Relaxed surfaces of Y3Ge6N11 (P4bm)

Miller indices refer to the conventional cell with roughly a = 10.4 Å, c = 5.2 Å. A slab's termination, or an adsorbate's site, needn't be the most stable one. Unless it was free, the lattice is the bulk crystal's, which may come from another functional.

A (221) slab (48 Ge, 88 N and 24 Y atoms), relaxed in r2SCAN+rVV10 with the first 65 atoms held:
160
Lattice="14.408 0 0 7.1791 12.492 0 0 0 27.9129" pbc="T T F"
N 7.682 6.662 11.935
N 5.989 9.587 11.935
N 4.975 5.353 12.033
N 17.913 7.892 12.033
Ge 4.647 1.6 12.161
Y 1.283 1.882 12.239
Y 7.228 4.183 12.194
Y 13.064 6.421 12.239
Ge 14.496 9.478 12.161
Y 18.022 10.429 12.194
Ge 11.411 8.764 12.421
Ge 9.67 11.773 12.421
N 10.803 2.083 12.618
N 13.897 3.873 12.633
Ge 9.365 6.508 12.592
N 10.283 10.119 12.633
Ge 6.695 11.122 12.592
N 3.357 2.791 12.714
N 14.886 7.766 12.714
N 9.604 4.709 12.9
N 19.661 12.226 12.9
Y 5.86 7.56 13.043
Ge 3.703 4.533 13.079
N 16.477 5.366 13.069
Ge 16.569 7.198 13.079
N 8.042 2.18 13.535
N 16.691 12.133 13.535
N 5.278 0.838 13.68
N 14.15 10.405 13.68
Ge 15.026 4.526 13.839
Ge 9.695 1.442 13.947
N 2.307 0.271 13.981
N 12.179 8.111 13.981
N 9.273 7.131 14.315
N 7.189 10.732 14.315
Y 12.076 11.157 14.378
N 7.12 5.184 14.531
N 18.836 9.836 14.531
Ge 6.719 1.498 14.617
Ge 15.441 11.325 14.617
N 4.093 4.584 14.878
N 16.808 7.51 14.878
N 15.793 3.276 14.976
N 14.324 5.815 14.976
Y 3.639 2.106 15.137
Ge 10.907 7.401 15.103
Y 14.432 8.352 15.137
Ge 8.237 12.015 15.103
Y 9.475 4.343 15.182
Y 19.28 12.297 15.182
Ge 7.822 6.687 15.364
Ge 6.081 9.696 15.364
Ge 5.775 4.431 15.535
Ge 17.513 9.045 15.535
N 7.214 0.006 15.561
N 10.308 1.796 15.576
N 6.693 8.042 15.576
N 14.175 0.714 15.657
N 11.297 5.689 15.657
N 6.014 2.632 15.843
N 16.072 10.149 15.843
Ge 14.521 2.456 16.022
N 12.887 3.289 16.011
Ge 12.979 5.121 16.022
Y 16.679 5.483 15.986
N 2.723 3.851 7.814
N 15.489 6.689 7.814
Ge 16.905 5.614 8.051
N 6.863 2.675 8.304
N 16.532 10.863 8.304
N 9.127 5.359 8.628
N 19.988 11.489 8.628
N 4.523 1.427 8.723
N 14.284 9.456 8.723
Ge 15.899 3.231 8.934
Ge 14.338 5.928 8.934
N 11.179 8.629 9.008
N 9.438 11.639 9.008
N 8.744 6.51 9.068
N 6.387 10.583 9.068
Ge 8.005 3.745 9.195
Ge 18.029 11.32 9.195
Y 4.878 3.673 9.276
Y 16.409 8.646 9.276
Ge 6.214 1.326 9.371
Ge 15.039 10.973 9.371
Y 0.271 0.106 9.473
N 14.445 4.19 9.475
N 17.732 6.092 9.485
Y 11.02 6.428 9.473
Ge 3.246 0.533 9.552
Ge 12.873 8.794 9.552
Y 9.527 9.682 9.777
N 1.789 1.829 9.906
N 6.711 4.805 9.943
N 13.271 6.886 9.906
N 18.303 9.671 9.943
N 14.308 12.448 10.022
N 5.714 7.475 10.058
Ge 7.196 6.47 10.184
Ge 5.581 9.261 10.184
N 8.929 3.039 10.629
N 17.878 12.473 10.629
N 13.368 1.708 10.793
N 11.756 4.494 10.793
Ge 13.279 3.516 10.909
Ge 4.248 6.627 10.883
N 5.901 2.351 11.082
N 15.772 10.191 11.082
N 3.544 0.348 11.389
Y 8.616 0.817 11.39
N 12.861 9.146 11.389
Ge 11.924 0.922 11.648
Ge 10.355 3.633 11.648
N 10.745 7.226 11.649
N 8.005 11.962 11.649
N 4.408 0.104 16.663
N 8.704 5.706 16.689
N 10.465 8.232 16.693
N 13.08 10.016 16.663
N 20.077 10.95 16.689
N 8.737 11.218 16.693
Ge 11.423 2.442 16.763
Ge 13.278 11.853 16.945
N 5.811 5.031 17.347
N 18.051 8.778 17.347
N 3.618 3.036 17.629
N 15.229 7.87 17.629
Ge 11.683 9.254 17.7
Ge 10.23 11.764 17.7
N 14.93 2.572 17.875
N 13.284 5.417 17.875
N 17.669 6.056 17.93
Y 10.666 6.232 17.874
Y 21.511 12.388 17.874
N 12.191 1.225 18.012
Y 5.896 2.262 18.007
N 10.751 3.713 18.012
Y 5.592 7.405 17.992
Y 8.483 9.078 18.024
Y 15.693 10.231 18.007
Ge 7.553 5.323 18.069
Ge 19.172 10.142 18.069
Ge 2.245 2.126 18.282
Ge 13.755 7.134 18.282
N 14.242 12.411 18.378
Ge 4.254 4.668 18.666
Ge 16.961 7.609 18.666
N 10.525 10.26 18.657
Ge 10.802 0.371 18.839
N 2.097 0.456 18.773
Ge 9.318 2.935 18.839
Y 13.153 3.442 18.753
N 7.723 3.615 18.79
N 7.708 6.972 18.796
N 12.234 7.837 18.773
N 6.271 9.455 18.796
N 17.776 11.141 18.79
N 9.44 1.294 19.535
Ge 7.652 0.259 20.088

A (110) slab (24 Ge, 44 N and 12 Y atoms), relaxed in r2SCAN+rVV10 with the first 30 atoms held:
80
Lattice="5.0852 0 0 0 14.4329 0 0 0 28.2661" pbc="T T F"
N 3.603 1.918 11.993
N 3.603 5.298 11.993
Y 0.079 3.608 12.244
Ge 2.858 9.285 12.201
N 1.021 9.358 12.179
N 1.021 12.291 12.179
Ge 2.858 12.364 12.201
N 3.666 10.825 12.786
Ge 0.393 10.825 13.128
N 3.603 7.951 13.176
N 3.603 13.698 13.176
Ge 2.858 0.943 13.327
Ge 2.858 6.274 13.327
N 1.021 0.921 13.4
N 1.021 6.296 13.4
N 3.666 1.528 14.866
Ge 0.393 1.87 14.866
N 0.759 3.608 14.866
Ge 0.393 5.346 14.866
N 3.666 5.688 14.866
Y 0.079 8.203 14.866
N 0.759 10.825 14.866
Y 0.079 13.447 14.866
N 1.021 0.921 16.333
N 1.021 6.296 16.333
Ge 2.858 0.943 16.406
Ge 2.858 6.274 16.406
N 3.603 7.951 16.557
Ge 0.393 10.825 16.604
N 3.603 13.698 16.557
N 3.934 8.235 7.323
N 3.934 13.414 7.323
N 0.48 3.608 7.587
Ge 0.325 9.138 7.73
Ge 0.325 12.511 7.73
Y 0.169 1.181 7.924
Y 0.169 6.036 7.924
N 0.692 10.825 8.199
N 1.253 7.954 8.741
N 1.253 13.695 8.741
Ge 3.046 8.096 8.978
Ge 3.046 13.553 8.978
N 3.667 0.804 9.361
Ge 0.396 3.608 9.358
N 3.667 6.413 9.361
N 3.677 3.608 9.838
N 1.022 2.098 10.293
Ge 2.857 2.08 10.346
N 1.022 5.119 10.293
Ge 2.857 5.137 10.346
N 3.622 9.07 10.446
Y 0.013 10.825 10.395
N 3.622 12.58 10.446
Y 5.081 0.026 11.361
Y 5.081 7.191 11.361
N 3.618 10.825 16.672
Y 0.084 3.608 17.41
N 1.026 9.314 17.391
N 1.026 12.335 17.391
Ge 2.866 9.344 17.454
Ge 2.866 12.306 17.454
N 3.541 2.02 17.707
N 3.541 5.196 17.707
Y 5.054 7.352 18.584
Y 5.054 14.297 18.584
N 3.607 9.29 19.144
N 3.607 12.359 19.144
Ge 2.803 2.028 19.403
N 0.958 2.169 19.362
N 0.958 5.048 19.362
Ge 2.803 5.189 19.403
Y 0.287 10.825 19.585
N 3.437 0.531 20.145
N 3.558 3.608 20.134
N 3.437 6.686 20.145
Ge 0.275 3.608 20.216
Ge 2.578 8.241 20.23
Ge 2.578 13.408 20.23
N 0.919 8.717 20.364
N 0.919 12.933 20.364

A (101) slab (36 Ge, 66 N and 18 Y atoms), relaxed in r2SCAN+rVV10 with the first 52 atoms held:
120
Lattice="10.2056 0 0 0 11.4023 0 0 0 29.6224" pbc="T T F"
N 2.165 4.218 11.891
N 6.978 9.961 11.915
Y 1.854 1.663 12.112
Ge 0.796 7.717 12.201
N 1.471 9.421 12.254
N 4.266 9.031 12.378
N 9.342 3.053 12.472
Ge 8.977 1.244 12.672
N 4.24 2.362 12.816
Ge 8.076 6.523 12.796
Y 5.103 11.371 12.869
N 9.369 7.821 12.981
N 6.574 7.487 13.218
N 7.268 1.196 13.397
N 1.876 6.892 13.444
N 0 0.307 13.548
Ge 2.129 5.098 13.506
Y 8.352 9.746 13.766
Ge 1.229 10.446 13.769
Ge 9.409 3.905 14.101
N 8.33 5.394 14.191
N 2.937 11.054 14.167
Y 3.249 8.498 14.388
Ge 4.307 3.149 14.477
N 3.632 4.854 14.53
N 0.837 4.464 14.654
N 5.966 9.888 14.748
Ge 6.332 8.079 14.948
Ge 7.232 1.956 15.072
Y 0 6.804 15.145
N 0.863 9.197 15.092
N 5.94 3.254 15.257
N 8.735 2.92 15.493
N 3.227 2.325 15.72
N 8.04 8.031 15.673
Ge 2.973 0.531 15.782
N 5.103 7.142 15.823
Y 6.957 5.179 16.041
Ge 3.874 5.879 16.044
N 2.165 6.486 16.443
Ge 5.899 10.74 16.377
N 6.978 0.826 16.467
Y 1.854 3.931 16.663
N 1.471 0.287 16.805
Ge 0.796 9.984 16.753
N 4.266 11.299 16.93
N 9.342 5.321 17.023
Ge 8.977 3.512 17.224
Ge 8.076 8.791 17.348
Y 5.103 2.237 17.421
N 4.24 4.63 17.368
N 9.369 10.089 17.533
N 2.162 3.713 7.499
Ge 1.318 5.237 7.826
N 10.008 0.546 8.137
N 2.355 6.645 8.077
N 0.054 8.696 8.266
Ge 8.216 4.545 8.392
N 9.805 5.433 8.381
N 6.928 5.793 8.535
Ge 9.508 10.299 8.459
Y 4.405 7.528 8.608
Ge 2.107 2.769 8.969
Ge 1.448 7.91 9.13
N 7.887 9.818 9.129
N 8.26 3.097 9.418
Y 8.589 7.533 9.424
Ge 9.454 1.644 9.451
N 2.991 8.804 9.618
Ge 4.256 0.808 9.877
N 3.591 2.551 9.98
N 0.781 2.437 10.116
N 5.863 7.512 10.277
Ge 6.403 5.751 10.365
Ge 7.334 10.945 10.447
N 5.944 0.8 10.526
N 0.57 7.017 10.524
Y 10.183 4.597 10.82
N 8.671 0.777 10.905
N 8.109 5.773 11.122
N 3.174 0.05 11.156
N 5.496 4.46 11.204
Ge 2.98 9.638 11.23
Y 6.945 2.722 11.388
Ge 3.909 3.678 11.478
Ge 5.884 8.469 11.84
N 6.656 9.897 17.824
N 0.319 2.877 17.928
Ge 2.065 7.423 18.025
N 1.952 9.211 17.951
N 7.417 3.214 18.164
Ge 1.113 1.315 18.344
Y 8.28 0.5 18.392
N 7.778 7.353 18.399
Ge 9.173 6.195 18.617
N 2.943 1.787 18.796
Y 3.248 10.748 18.895
Ge 4.227 5.357 19.043
N 0.497 7.091 18.975
N 3.381 6.95 19.238
N 0.421 0.202 19.55
N 6.233 0.596 19.61
Ge 6.322 10.08 19.688
Ge 7.42 4.117 19.815
N 5.868 5.187 19.798
Y 0.113 9.437 19.859
N 8.682 5.41 20.229
N 4.662 9.539 20.157
Ge 3.147 2.691 20.31
N 7.897 9.399 20.347
N 3.039 4.493 20.391
Y 6.945 7.195 20.494
Y 1.475 6.258 20.748
Ge 5.951 1.762 20.931
Ge 3.796 8.072 20.86
N 1.975 8.348 21.134
N 6.961 3.165 21.337
N 4.331 2.276 21.581
N 4.875 6.881 21.746
Y 5.019 4.664 21.817

A (301) slab (48 Ge, 88 N and 24 Y atoms), relaxed in r2SCAN+rVV10 with the first 66 atoms held:
160
Lattice="10.2056 0 0 0 18.3544 0 0 0 28.3254" pbc="T T F"
N 5.94 5.427 11.902
N 1.471 17.746 11.891
Ge 5.899 16.709 11.99
Ge 6.332 13.69 12.069
N 4.266 17.469 12.193
N 8.735 5.254 12.274
Ge 2.129 10.386 12.295
Ge 7.232 4.208 12.386
N 9.342 8.098 12.412
Ge 1.229 1.033 12.698
N 2.937 1.758 12.743
N 8.33 10.983 12.743
N 8.04 14.008 12.722
Ge 0.796 16.24 12.691
N 3.227 4.849 12.766
Y 1.854 6.712 12.788
Y 0 12.681 12.872
Y 8.352 0.424 13.043
N 4.24 7.668 13.053
N 3.632 10.682 13.305
N 5.103 13.311 13.294
N 9.369 16.718 13.316
Ge 9.409 9.645 13.404
Ge 8.977 6.626 13.483
N 0.837 10.405 13.607
Ge 2.973 3.323 13.709
N 6.574 16.544 13.687
N 5.966 1.034 13.825
Ge 8.076 15.498 13.799
N 7.268 6.944 14.136
Ge 4.307 9.176 14.105
Ge 3.874 12.323 14.112
N 6.978 3.919 14.157
N 2.165 13.048 14.157
N 1.876 16.14 14.18
Y 3.249 18.003 14.202
Y 5.103 5.617 14.286
N 0.863 0.604 14.467
Y 6.957 11.714 14.456
N 1.471 3.618 14.719
N 0 6.247 14.707
N 5.94 9.654 14.73
Ge 5.899 2.581 14.817
Ge 6.332 17.917 14.896
N 4.266 3.341 15.02
N 8.735 9.481 15.101
Ge 2.129 14.613 15.123
Ge 7.232 8.434 15.213
N 9.342 12.324 15.239
Ge 0.796 2.112 15.519
Ge 1.229 5.26 15.526
N 8.04 18.235 15.549
N 2.937 5.984 15.57
N 3.227 9.076 15.593
Y 1.854 10.939 15.616
N 8.33 15.209 15.571
Y 0 16.907 15.7
Y 8.352 4.65 15.87
N 4.24 11.895 15.881
N 9.369 2.59 16.144
N 3.632 14.909 16.133
N 5.103 17.537 16.121
Ge 9.409 13.872 16.231
Ge 8.977 10.853 16.31
N 0.837 14.632 16.434
N 6.574 2.417 16.515
N 3.117 2.348 7.71
Ge 4.014 4.015 8.016
N 2.306 4.715 8.436
Ge 4.039 1.079 8.515
N 5.81 1.176 8.772
N 8.482 1.484 9.121
Y 6.673 3.284 9.146
Ge 6.255 9.683 9.243
N 1.945 13.612 9.167
Ge 7.214 0.335 9.567
Y 1.859 2.786 9.593
Ge 2.199 5.986 9.623
Ge 1.168 15.254 9.677
N 9.836 3.78 9.819
N 8.4 6.743 9.828
N 3.098 0.668 9.959
N 7.998 9.699 10.031
Ge 1.012 12.346 9.964
N 2.866 15.906 9.997
N 4.399 3.452 10.149
Y 9.847 8.353 10.213
N 3.7 6.501 10.443
N 9.502 12.369 10.41
Ge 9.418 5.415 10.52
Y 8.386 14.37 10.451
Ge 9.038 2.387 10.647
N 6.839 12.625 10.643
N 0.853 6.297 10.723
N 5.443 8.885 10.663
Ge 8.035 11.277 10.945
Ge 2.96 17.448 10.881
N 5.988 15.17 11.034
Y 3.253 14.016 11.216
N 6.956 18.063 11.212
N 7.259 2.754 11.273
Ge 4.343 4.922 11.261
Ge 3.906 8.191 11.257
N 2.15 8.814 11.339
N 2.047 11.939 11.351
Y 6.999 7.455 11.516
Y 4.988 1.397 11.577
N 0.748 14.741 11.606
N 9.904 1.718 12.062
Ge 2.946 7.549 16.499
N 6.107 5.228 16.586
Ge 8.039 1.345 16.651
N 6.995 8.146 16.981
Y 5.135 9.862 17.021
Ge 4.203 13.371 16.991
Ge 3.938 16.523 17.042
N 2.222 17.332 16.981
N 1.874 2.059 17.089
Y 3.291 3.925 17.066
N 7.328 11.093 17.086
N 0.793 4.882 17.338
N 0.266 10.68 17.341
Y 6.971 15.848 17.343
N 1.383 7.828 17.496
Ge 5.949 6.73 17.576
N 4.368 7.585 17.632
N 5.86 13.733 17.675
Ge 6.251 3.727 17.811
Ge 1.959 0.471 17.919
N 8.71 13.74 17.931
N 9.377 16.566 18.051
Ge 1.236 9.49 18.204
Ge 7.287 12.614 18.16
N 3.081 10.063 18.325
N 2.822 13.088 18.267
N 8.432 1.152 18.423
Y 10.081 2.853 18.367
N 8.055 4.155 18.372
Y 1.832 15.136 18.444
Ge 0.901 6.346 18.545
N 4.715 3.506 18.653
N 4.183 15.91 18.72
Ge 9.508 18.158 18.827
Y 7.79 8.752 18.914
Ge 8.076 5.759 19.178
N 9.444 6.89 19.208
N 0.816 0.693 19.287
N 6.583 6.746 19.343
Ge 8.965 15.043 19.308
Ge 3.036 11.699 19.363
N 5.752 9.531 19.548
N 7.24 15.463 19.598
N 2.331 6.375 19.653
Y 3.836 8.047 19.692
N 2.19 9.973 19.768
Y 5.347 14.375 19.859
N 7.101 12.345 19.96
N 0.348 15.084 20.083
Ge 5.774 11.184 20.18
N 4.305 12.142 20.559

A (301) slab (48 Ge, 88 N and 24 Y atoms), relaxed in r2SCAN+rVV10 with the first 66 atoms held:
160
Lattice="10.2056 0 0 0 18.3544 0 0 0 28.3254" pbc="T T F"
N 5.94 5.427 11.902
N 1.471 17.746 11.891
Ge 5.899 16.709 11.99
Ge 6.332 13.69 12.069
N 4.266 17.469 12.193
N 8.735 5.254 12.274
Ge 2.129 10.386 12.295
Ge 7.232 4.208 12.386
N 9.342 8.098 12.412
Ge 1.229 1.033 12.698
N 2.937 1.758 12.743
N 8.33 10.983 12.743
N 8.04 14.008 12.722
Ge 0.796 16.24 12.691
N 3.227 4.849 12.766
Y 1.854 6.712 12.788
Y 0 12.681 12.872
Y 8.352 0.424 13.043
N 4.24 7.668 13.053
N 3.632 10.682 13.305
N 5.103 13.311 13.294
N 9.369 16.718 13.316
Ge 9.409 9.645 13.404
Ge 8.977 6.626 13.483
N 0.837 10.405 13.607
Ge 2.973 3.323 13.709
N 6.574 16.544 13.687
N 5.966 1.034 13.825
Ge 8.076 15.498 13.799
N 7.268 6.944 14.136
Ge 4.307 9.176 14.105
Ge 3.874 12.323 14.112
N 6.978 3.919 14.157
N 2.165 13.048 14.157
N 1.876 16.14 14.18
Y 3.249 18.003 14.202
Y 5.103 5.617 14.286
N 0.863 0.604 14.467
Y 6.957 11.714 14.456
N 1.471 3.618 14.719
N 0 6.247 14.707
N 5.94 9.654 14.73
Ge 5.899 2.581 14.817
Ge 6.332 17.917 14.896
N 4.266 3.341 15.02
N 8.735 9.481 15.101
Ge 2.129 14.613 15.123
Ge 7.232 8.434 15.213
N 9.342 12.324 15.239
Ge 0.796 2.112 15.519
Ge 1.229 5.26 15.526
N 8.04 18.235 15.549
N 2.937 5.984 15.57
N 3.227 9.076 15.593
Y 1.854 10.939 15.616
N 8.33 15.209 15.571
Y 0 16.907 15.7
Y 8.352 4.65 15.87
N 4.24 11.895 15.881
N 9.369 2.59 16.144
N 3.632 14.909 16.133
N 5.103 17.537 16.121
Ge 9.409 13.872 16.231
Ge 8.977 10.853 16.31
N 0.837 14.632 16.434
N 6.574 2.417 16.515
N 3.119 2.348 7.709
Ge 4.015 4.015 8.016
N 2.307 4.716 8.434
Ge 4.038 1.078 8.515
N 5.809 1.173 8.776
N 8.481 1.485 9.122
Y 6.673 3.281 9.145
N 1.947 13.613 9.168
Ge 6.259 9.687 9.253
Ge 7.215 0.336 9.568
Y 1.861 2.785 9.591
Ge 2.2 5.984 9.623
Ge 1.163 15.258 9.668
N 9.835 3.781 9.818
N 8.401 6.746 9.829
N 3.097 0.669 9.959
N 8.001 9.703 10.031
Ge 1.012 12.346 9.962
N 2.864 15.906 9.996
N 4.396 3.452 10.149
Y 9.851 8.352 10.215
N 3.701 6.5 10.443
N 9.502 12.373 10.411
Ge 9.418 5.415 10.519
Y 8.391 14.378 10.456
Ge 9.039 2.388 10.648
N 6.839 12.626 10.643
N 0.854 6.296 10.723
N 5.442 8.885 10.666
Ge 8.037 11.283 10.946
Ge 2.96 17.447 10.881
N 5.995 15.171 11.034
Y 3.241 14.018 11.219
N 6.957 18.064 11.214
N 7.258 2.754 11.273
Ge 4.343 4.921 11.261
Ge 3.904 8.189 11.257
N 2.148 8.813 11.34
N 2.045 11.937 11.351
Y 7 7.452 11.517
Y 4.988 1.396 11.577
N 0.748 14.741 11.607
N 9.904 1.72 12.063
Ge 2.941 7.549 16.499
Ge 8.039 1.346 16.65
N 6.105 5.229 16.585
N 6.984 8.145 16.98
Y 5.132 9.861 17.022
Ge 4.21 13.373 16.99
Ge 3.937 16.52 17.04
N 2.225 17.332 16.98
N 1.871 2.059 17.09
Y 3.288 3.924 17.066
N 7.327 11.093 17.087
N 0.797 4.886 17.341
N 0.266 10.684 17.341
Y 6.997 15.868 17.354
N 1.372 7.832 17.483
Ge 5.94 6.729 17.579
N 4.355 7.576 17.644
N 5.865 13.744 17.672
Ge 6.253 3.726 17.811
Ge 1.954 0.47 17.917
N 8.708 13.743 17.928
N 9.375 16.563 18.047
Ge 1.235 9.491 18.202
Ge 7.287 12.617 18.157
N 3.078 10.07 18.322
N 2.833 13.097 18.269
N 8.427 1.155 18.423
Y 10.08 2.851 18.368
N 8.054 4.157 18.372
Ge 0.896 6.356 18.545
Y 1.814 15.133 18.455
N 4.713 3.532 18.65
N 4.176 15.906 18.722
Ge 9.499 18.155 18.815
Y 7.786 8.754 18.911
Ge 8.072 5.761 19.179
N 9.437 6.895 19.202
N 0.811 0.687 19.285
N 6.58 6.75 19.344
Ge 8.981 15.034 19.318
Ge 3.032 11.705 19.366
N 5.749 9.532 19.547
N 7.255 15.462 19.608
N 2.31 6.394 19.673
Y 3.832 8.053 19.703
N 2.189 9.976 19.766
Y 5.365 14.368 19.864
N 7.089 12.353 19.956
N 0.36 14.946 20.1
Ge 5.77 11.184 20.178
N 4.301 12.143 20.564

A (210) slab (36 Ge, 66 N and 18 Y atoms), relaxed in r2SCAN+rVV10 with the first 43 atoms held:
120
Lattice="5.0852 0 0 0 22.8204 0 0 0 28.8427" pbc="T T F"
N 3.603 22.126 12.065
Y 0.079 13.487 12.214
N 3.603 19.235 12.349
Y 0.079 0.829 12.838
Y 0.001 4.564 13.043
N 3.603 6.616 12.953
N 1.021 11.214 13.003
N 0.759 15.974 13.043
Ge 2.858 20.779 13.022
N 3.603 2.512 13.133
Ge 2.858 11.17 13.065
N 1.021 20.735 13.084
Y 0.079 8.299 13.249
N 3.603 12.714 13.738
Y 0.079 18.462 13.872
N 3.603 9.823 14.022
Ge 2.858 6.228 14.592
N 1.021 6.304 14.594
Ge 2.858 3.015 14.708
Ge 0.393 15.425 14.692
N 3.666 20.847 14.667
N 1.021 3.013 14.784
Ge 0.393 21.172 14.776
N 3.666 15.316 15.017
N 3.603 4.654 15.095
N 1.021 13.733 15.129
Ge 2.858 13.671 15.085
N 0.759 0 15.325
Y 0.001 11.41 15.325
N 1.021 9.087 15.522
N 3.666 7.504 15.634
Ge 2.858 9.15 15.565
N 3.603 18.166 15.555
Ge 0.393 1.649 15.875
N 1.021 19.807 15.867
Ge 2.858 19.805 15.943
N 3.666 1.973 15.983
Ge 0.393 7.396 15.958
N 1.021 16.516 16.057
Ge 2.858 16.592 16.059
N 3.603 12.998 16.629
Y 0.079 4.359 16.778
N 3.603 10.107 16.913
N 2.957 5.202 7.666
N 3.804 15.627 8.181
Y 0.418 22.708 8.202
N 0.388 2.201 8.396
Ge 2.576 6.725 8.379
N 1.075 7.749 8.388
N 3.895 11.482 8.445
N 0.93 20.359 8.375
Y 0.614 10.082 8.636
Y 5.015 13.727 8.655
Ge 2.642 20.383 8.697
Y 4.994 17.443 8.776
Y 4.625 4.445 8.851
N 3.511 21.967 8.996
N 3.568 19.066 9.471
Ge 2.942 15.361 9.793
N 3.651 7.082 9.89
N 1.16 11.947 10.048
Ge 3.019 12.016 9.97
N 1.104 15.441 9.953
Ge 0.365 1.877 10.144
Ge 0.361 7.438 10.099
N 3.645 13.757 10.415
N 0.993 0.02 10.463
Ge 2.847 0.02 10.538
N 3.637 1.635 10.529
N 0.629 9.108 10.806
N 3.767 16.673 10.841
Y 0.023 20.512 10.876
N 3.588 4.456 10.952
N 1.036 18.208 10.965
Ge 2.859 18.271 11.023
N 1.049 6.163 11.206
Ge 2.882 6.133 11.331
Ge 0.405 10.763 11.373
N 3.721 11.194 11.434
Ge 0.469 16.491 11.387
Ge 2.831 2.921 11.548
N 1.019 2.71 11.633
Y 0.118 14.632 17.419
N 0.404 6.491 17.529
N 3.48 20.606 17.472
N 1.044 1.937 17.562
Ge 2.889 2.033 17.624
Ge 2.85 11.659 17.594
N 1.024 11.578 17.707
N 3.551 16.198 17.711
Y 0.117 22.039 17.675
Y 5.047 18.227 17.772
N 3.593 3.624 18.215
N 3.651 0.673 18.555
Y 0.097 9.382 18.608
Ge 2.77 20.119 19.136
N 0.921 20.297 19.145
N 0.934 16.617 19.176
Ge 0.224 6.077 19.341
N 3.734 11.551 19.273
N 3.349 18.46 19.252
Ge 0.418 12.174 19.426
Ge 2.753 16.721 19.356
N 0.934 4.422 19.519
N 0.657 13.918 19.522
Y 0.126 2.299 19.726
Ge 2.702 4.127 19.716
Ge 2.729 0.509 20.134
N 3.579 5.819 20.069
N 0.948 7.565 20.076
Ge 2.664 7.359 20.242
N 3.56 8.893 20.189
Ge 0.016 15.455 20.236
N 0.936 0.156 20.305
Ge 2.728 10.458 20.301
N 1.014 10.749 20.445
Ge 0.209 21.342 20.439
N 3.499 21.464 20.403
N 2.616 2.376 20.587
N 3.43 15.68 20.701

A (110) slab (36 Ge, 66 N and 18 Y atoms), relaxed in r2SCAN+rVV10 with the first 24 atoms held:
120
Lattice="5.0852 0 0 0 14.4329 0 0 0 36.9493" pbc="T T F"
N 3.666 3.608 16.394
Ge 0.393 3.608 16.737
N 3.603 0.735 16.785
N 3.603 6.482 16.785
Ge 2.858 8.159 16.935
Ge 2.858 13.49 16.935
N 1.021 8.137 17.008
N 1.021 13.512 17.008
Y 0.079 0.986 18.475
N 0.759 3.608 18.475
Y 0.079 6.23 18.475
N 3.666 8.744 18.475
Ge 0.393 9.087 18.475
N 0.759 10.825 18.475
Ge 0.393 12.563 18.475
N 3.666 12.905 18.475
N 1.021 8.137 19.941
N 1.021 13.512 19.941
Ge 2.858 8.159 20.014
Ge 2.858 13.49 20.014
N 3.603 0.735 20.165
Ge 0.393 3.608 20.213
N 3.603 6.482 20.165
N 3.666 3.608 20.555
Y 0.285 0.127 8.112
N 3.113 4.828 8.127
N 3.982 1.795 8.216
Y 4.961 4.022 8.302
N 0.974 12.339 8.565
Ge 2.574 9.132 9.116
N 3.507 10.729 9.102
Ge 2.652 12.31 9.131
N 0.834 9.217 9.206
N 3.386 7.65 9.405
Ge 2.7 5.899 9.477
Ge 0.234 10.884 9.498
N 3.672 13.705 9.461
Ge 3.066 1.117 9.617
N 0.863 5.786 9.727
N 1.241 1.037 9.863
Y 5.041 7.815 10.956
N 3.62 5.596 11.163
N 0.674 11.363 11.196
N 3.806 1.469 11.251
Ge 0.342 5.127 11.338
Ge 0.516 1.908 11.356
Y 0.135 13.525 11.516
N 0.879 3.536 11.903
N 0.97 6.31 12.644
N 1.093 0.824 12.749
Ge 2.803 6.242 12.708
Ge 2.907 0.937 12.811
N 3.573 7.929 12.812
Ge 0.385 10.818 12.907
N 3.597 13.683 12.995
N 3.655 10.806 13.284
Ge 2.856 9.242 13.835
N 1.02 9.375 13.878
N 1.006 12.275 13.929
Ge 2.844 12.327 13.94
Y 0.027 3.634 13.998
N 3.559 5.353 14.116
N 3.625 1.889 14.154
Y 5.06 7.213 14.786
Y 0.015 14.419 14.927
N 3.587 9.086 15.535
N 3.598 12.483 15.611
N 1.021 2.119 15.831
Ge 2.854 2.066 15.818
N 1.01 5.084 15.805
Ge 2.846 5.163 15.808
Y 0.076 10.775 15.803
N 1.021 2.119 21.119
Ge 2.854 2.066 21.131
N 1.01 5.084 21.144
Ge 2.846 5.163 21.141
Y 0.076 10.775 21.146
N 3.598 12.483 21.338
N 3.587 9.086 21.414
Y 0.015 14.419 22.023
Y 5.06 7.213 22.163
N 3.625 1.889 22.795
N 3.559 5.353 22.833
Y 0.027 3.634 22.952
N 1.006 12.275 23.021
Ge 2.844 12.327 23.009
Ge 2.856 9.242 23.114
N 1.02 9.375 23.071
N 3.655 10.806 23.665
Ge 0.385 10.818 24.042
N 3.597 13.683 23.954
Ge 2.907 0.937 24.138
N 3.573 7.929 24.138
N 1.093 0.824 24.2
Ge 2.803 6.242 24.242
N 0.97 6.31 24.306
N 0.879 3.536 25.046
Y 0.135 13.525 25.434
Ge 0.516 1.908 25.593
Ge 0.342 5.127 25.611
N 3.806 1.469 25.698
N 3.62 5.596 25.786
N 0.674 11.363 25.753
Y 5.041 7.815 25.993
N 1.241 1.037 27.086
N 0.863 5.786 27.223
Ge 3.066 1.117 27.333
Ge 2.7 5.899 27.472
N 3.386 7.65 27.544
Ge 0.234 10.884 27.451
N 3.672 13.705 27.489
N 0.834 9.217 27.744
Ge 2.574 9.132 27.834
N 3.507 10.729 27.847
Ge 2.652 12.31 27.818
N 0.974 12.339 28.384
Y 4.961 4.022 28.648
N 3.982 1.795 28.733
Y 0.285 0.127 28.837
N 3.113 4.828 28.822
